Relaxed structures from a DFT study of WHCl4 adsorbed on W(110)

They can include metastable forms and reference structures, such as a clean host or a free molecule. Learned potentials proposed many of the starting structures, and made any amorphous part.

A slab (Cl4HW65), relaxed in rev-vdW-DF2 with the first 32 atoms held:
70
Lattice="10.9878 0 0 -3.6626 10.3594 0 0 0 25" pbc="T T F"
W 0 0 6
W 2.747 0 6
W 5.494 0 6
W 8.241 0 6
W -0.916 2.59 6
W 1.831 2.59 6
W 4.578 2.59 6
W 7.325 2.59 6
W -1.831 5.18 6
W 0.916 5.18 6
W 3.663 5.18 6
W 6.41 5.18 6
W -2.747 7.769 6
W 0 7.769 6
W 2.747 7.769 6
W 5.494 7.769 6
W 0.916 1.295 8.243
W 3.663 1.295 8.243
W 6.41 1.295 8.243
W 9.156 1.295 8.243
W 0 3.885 8.243
W 2.747 3.885 8.243
W 5.494 3.885 8.243
W 8.241 3.885 8.243
W -0.916 6.475 8.243
W 1.831 6.475 8.243
W 4.578 6.475 8.243
W 7.325 6.475 8.243
W -1.831 9.064 8.243
W 0.916 9.064 8.243
W 3.663 9.064 8.243
W 6.41 9.064 8.243
W 5.481 0.009 10.485
W 8.226 0.007 10.483
W -0.902 2.583 10.494
W 1.827 2.593 10.469
W 4.584 2.61 10.487
W 7.32 2.599 10.5
W -1.806 5.162 10.506
W 0.927 5.168 10.494
W 3.686 5.208 10.464
W 6.427 5.175 10.495
W -2.736 7.755 10.495
W -0.01 7.771 10.5
W 2.735 7.781 10.482
W 5.492 7.771 10.502
W -0.933 10.346 10.487
W 7.306 10.328 10.464
W 0.858 1.254 12.639
W 9.107 1.286 12.64
W 2.766 3.952 12.639
W 1.824 6.524 12.64
W 4.582 6.509 12.619
W 6.379 9.051 12.62
W 3.675 1.285 12.692
W 6.401 1.287 12.663
W 5.522 3.871 12.711
W 8.248 3.878 12.658
W -0.907 6.47 12.658
W 7.343 6.462 12.654
W -1.809 9.041 12.71
W 0.92 9.074 12.663
W 3.64 9.081 12.662
W 0.066 3.838 12.839
H 3.633 1.31 14.561
W 2.138 2.369 14.698
Cl 1.047 0.003 14.845
Cl 3.993 4.182 14.853
Cl 0.127 3.795 15.299
Cl 2.518 2.089 17.007

A slab (Cl4HW65), relaxed in rev-vdW-DF2 with the first 32 atoms held:
70
Lattice="10.9878 0 0 -3.6626 10.3594 0 0 0 25" pbc="T T F"
W 0 0 6
W 2.747 0 6
W 5.494 0 6
W 8.241 0 6
W -0.916 2.59 6
W 1.831 2.59 6
W 4.578 2.59 6
W 7.325 2.59 6
W -1.831 5.18 6
W 0.916 5.18 6
W 3.663 5.18 6
W 6.41 5.18 6
W -2.747 7.769 6
W 0 7.769 6
W 2.747 7.769 6
W 5.494 7.769 6
W 0.916 1.295 8.243
W 3.663 1.295 8.243
W 6.41 1.295 8.243
W 9.156 1.295 8.243
W 0 3.885 8.243
W 2.747 3.885 8.243
W 5.494 3.885 8.243
W 8.241 3.885 8.243
W -0.916 6.475 8.243
W 1.831 6.475 8.243
W 4.578 6.475 8.243
W 7.325 6.475 8.243
W -1.831 9.064 8.243
W 0.916 9.064 8.243
W 3.663 9.064 8.243
W 6.41 9.064 8.243
W 0.002 0.003 10.477
W 2.73 0.018 10.494
W -0.893 2.58 10.495
W 1.851 2.618 10.46
W 4.593 2.584 10.489
W 7.345 2.575 10.492
W 0.906 5.191 10.489
W 3.664 5.182 10.498
W 6.418 5.167 10.486
W 9.154 5.183 10.49
W -0.02 7.783 10.491
W 2.732 7.773 10.485
W 5.481 7.751 10.47
W 8.218 7.778 10.495
W 4.594 10.34 10.495
W 1.835 10.358 10.489
W 3.708 1.316 12.642
W 6.419 1.292 12.645
W 0.005 3.934 12.642
W 2.76 3.903 12.631
W 8.25 3.879 12.642
W 4.556 6.444 12.615
W 7.322 6.421 12.643
W -0.922 6.482 12.645
W 3.613 9.043 12.642
W 0.908 9.072 12.642
W 0.974 1.377 12.729
W 5.508 3.866 12.656
W 1.809 6.482 12.656
W 6.369 9.008 12.731
W 9.195 1.254 12.758
W -1.881 9.087 12.755
H 1.145 1.623 14.578
W 0.094 0.128 14.801
Cl 5.984 8.447 15.146
Cl 9.032 1.423 15.182
Cl -1.662 8.987 15.178
Cl 0.425 0.597 17.104

A slab (Cl4HW65), relaxed in rev-vdW-DF2 with the first 32 atoms held:
70
Lattice="10.9878 0 0 -3.6626 10.3594 0 0 0 25" pbc="T T F"
W 0 0 6
W 2.747 0 6
W 5.494 0 6
W 8.241 0 6
W -0.916 2.59 6
W 1.831 2.59 6
W 4.578 2.59 6
W 7.325 2.59 6
W -1.831 5.18 6
W 0.916 5.18 6
W 3.663 5.18 6
W 6.41 5.18 6
W -2.747 7.769 6
W 0 7.769 6
W 2.747 7.769 6
W 5.494 7.769 6
W 0.916 1.295 8.243
W 3.663 1.295 8.243
W 6.41 1.295 8.243
W 9.156 1.295 8.243
W 0 3.885 8.243
W 2.747 3.885 8.243
W 5.494 3.885 8.243
W 8.241 3.885 8.243
W -0.916 6.475 8.243
W 1.831 6.475 8.243
W 4.578 6.475 8.243
W 7.325 6.475 8.243
W -1.831 9.064 8.243
W 0.916 9.064 8.243
W 3.663 9.064 8.243
W 6.41 9.064 8.243
W 5.494 0.004 10.492
W 8.234 0.011 10.516
W 10.985 0.002 10.499
W -0.901 2.585 10.497
W 1.852 2.586 10.476
W 4.596 2.578 10.503
W 7.342 2.606 10.455
W 0.911 5.18 10.498
W 3.66 5.181 10.486
W 6.402 5.185 10.49
W 9.144 5.177 10.479
W -0.012 7.743 10.462
W 2.738 7.771 10.504
W 5.487 7.769 10.484
W 8.233 7.767 10.49
W -0.911 10.357 10.491
W 0.009 3.878 12.637
W 2.745 3.877 12.636
W 5.501 3.928 12.64
W 8.259 3.905 12.632
W -1.828 9.045 12.625
W 0.938 1.28 12.685
W 3.615 1.282 12.738
W 6.446 1.34 12.737
W 9.117 1.365 12.675
W 1.88 6.421 12.672
W -0.938 6.483 12.686
W 4.579 6.486 12.65
W 7.334 6.504 12.662
W 3.679 9.032 12.727
W 6.426 9.049 12.691
W 0.891 9.063 12.685
H 6.107 1.774 14.532
Cl 10.389 0.433 14.598
W 5.541 0.055 14.697
Cl 0.598 7.2 14.657
Cl 3.581 1.228 15.343
Cl 3.615 8.985 15.353

A slab (Cl4HW65), relaxed in rev-vdW-DF2 with the first 32 atoms held:
70
Lattice="10.9878 0 0 -3.6626 10.3594 0 0 0 25" pbc="T T F"
W 0 0 6
W 2.747 0 6
W 5.494 0 6
W 8.241 0 6
W -0.916 2.59 6
W 1.831 2.59 6
W 4.578 2.59 6
W 7.325 2.59 6
W -1.831 5.18 6
W 0.916 5.18 6
W 3.663 5.18 6
W 6.41 5.18 6
W -2.747 7.769 6
W 0 7.769 6
W 2.747 7.769 6
W 5.494 7.769 6
W 0.916 1.295 8.243
W 3.663 1.295 8.243
W 6.41 1.295 8.243
W 9.156 1.295 8.243
W 0 3.885 8.243
W 2.747 3.885 8.243
W 5.494 3.885 8.243
W 8.241 3.885 8.243
W -0.916 6.475 8.243
W 1.831 6.475 8.243
W 4.578 6.475 8.243
W 7.325 6.475 8.243
W -1.831 9.064 8.243
W 0.916 9.064 8.243
W 3.663 9.064 8.243
W 6.41 9.064 8.243
W 0.005 0.002 10.498
W 5.5 -0.001 10.503
W 8.23 0.011 10.492
W 1.821 2.57 10.472
W 4.559 2.602 10.505
W 7.303 2.601 10.497
W 10.057 2.593 10.485
W -1.83 5.177 10.485
W 0.928 5.159 10.491
W 3.661 5.175 10.478
W 6.397 5.189 10.487
W -2.732 7.764 10.48
W 0.016 7.759 10.488
W 2.759 7.772 10.497
W 5.511 7.804 10.453
W -0.904 10.348 10.486
W 0.899 1.268 12.619
W -0.047 3.858 12.633
W 8.234 3.89 12.648
W -0.919 6.466 12.646
W 4.633 6.534 12.633
W 7.382 6.487 12.626
W 6.449 9.084 12.619
W 3.668 1.252 12.651
W 6.409 1.305 12.659
W 9.137 1.305 12.655
W 2.706 3.828 12.738
W 1.83 6.429 12.733
W -1.811 9.045 12.658
W 0.92 9.053 12.653
W 3.643 9.096 12.703
W 5.462 3.942 12.789
W 3.672 5.39 14.799
Cl 4.551 7.813 14.858
Cl 2.497 3.31 15.181
Cl 1.606 6.587 15.19
Cl 5.674 4.085 15.254
H 3.735 5.552 16.534

A slab (Cl4HW65), relaxed in rev-vdW-DF2 with the first 32 atoms held:
70
Lattice="10.9878 0 0 -3.6626 10.3594 0 0 0 25" pbc="T T F"
W 0 0 6
W 2.747 0 6
W 5.494 0 6
W 8.241 0 6
W -0.916 2.59 6
W 1.831 2.59 6
W 4.578 2.59 6
W 7.325 2.59 6
W -1.831 5.18 6
W 0.916 5.18 6
W 3.663 5.18 6
W 6.41 5.18 6
W -2.747 7.769 6
W 0 7.769 6
W 2.747 7.769 6
W 5.494 7.769 6
W 0.916 1.295 8.243
W 3.663 1.295 8.243
W 6.41 1.295 8.243
W 9.156 1.295 8.243
W 0 3.885 8.243
W 2.747 3.885 8.243
W 5.494 3.885 8.243
W 8.241 3.885 8.243
W -0.916 6.475 8.243
W 1.831 6.475 8.243
W 4.578 6.475 8.243
W 7.325 6.475 8.243
W -1.831 9.064 8.243
W 0.916 9.064 8.243
W 3.663 9.064 8.243
W 6.41 9.064 8.243
W 2.748 0.004 10.478
W 5.481 0.02 10.491
W 8.239 0.003 10.486
W -0.893 2.579 10.497
W 1.85 2.578 10.505
W 4.589 2.61 10.472
W 7.34 2.587 10.485
W -1.821 5.168 10.492
W 0.909 5.181 10.504
W 3.651 5.191 10.486
W 6.405 5.178 10.498
W 8.223 7.735 10.453
W -0.012 7.767 10.497
W 2.731 7.78 10.488
W 5.479 7.775 10.48
W -3.649 10.35 10.488
W 6.457 1.322 12.633
W 9.163 1.29 12.649
W 5.511 3.912 12.619
W 7.286 6.455 12.619
W -1.886 9.005 12.633
W 3.667 9.073 12.645
W 6.353 9.051 12.626
W 3.704 1.352 12.739
W 0.001 3.875 12.659
W 2.741 3.928 12.651
W 8.261 3.875 12.655
W -0.896 6.444 12.703
W 1.827 6.486 12.654
W 4.558 6.494 12.658
W 0.917 9.11 12.733
W 0.948 1.237 12.79
W -0.925 10.15 14.799
Cl -1.801 7.73 14.861
Cl 3.914 1.87 15.18
Cl 1.143 8.955 15.19
Cl 0.737 1.097 15.254
H -0.985 9.989 16.535
